Relaxed surfaces of TaGe2 (P6222)

Miller indices refer to the conventional cell with roughly a = 4.9 Å, c = 6.7 Å. A slab's termination, or an adsorbate's site, needn't be the most stable one. Unless it was free, the lattice is the bulk crystal's, which may come from another functional.

A (11-21) slab with F added as an adsorbate (FGe24Ta12), relaxed in r2SCAN with the first 18 atoms held:
37
Lattice="8.3777 0 0 3.9544 7.3857 0 0 0 22.7163" pbc="T T F"
Ge 10.667 7.289 6.155
Ge 5.124 2.329 6.296
Ge 3.602 0.205 6.426
Ge 1.797 2.973 6.489
Ta 3.782 4.766 6.554
Ge 6.426 4.544 6.722
Ta 8.975 5.333 6.747
Ge 4.835 7.082 6.854
Ta 7.765 2.129 7.146
Ge 3.815 3.017 8.511
Ta 5.277 0.659 8.618
Ge 10.667 5.647 8.644
Ta 1.958 1.144 8.757
Ge 7.387 6.099 8.797
Ge 8.922 3.676 8.973
Ta 4.841 5.414 9.231
Ge 6.367 3.066 9.295
Ge 7.832 0.531 9.366
Ge 9.197 6.339 10.837
Ge 3.689 1.458 10.916
Ta 2.332 3.886 10.904
Ge 5.88 6.869 11.246
Ge 8.902 1.982 11.405
Ta 7.458 4.444 11.464
Ta 6.312 1.272 11.596
Ge 11.691 6.22 11.632
Ge 4.906 3.71 11.742
Ta 7.826 7.156 13.042
Ge 9.312 4.714 13.318
Ge 2.381 2.105 13.411
Ta 0.462 0.247 13.462
Ge 5.948 5.422 13.716
Ge 7.515 2.582 13.762
Ge 4.952 2.165 13.918
Ta 3.424 4.512 14.001
Ge 10.272 7.132 14.06
F 3.3 4.512 15.869
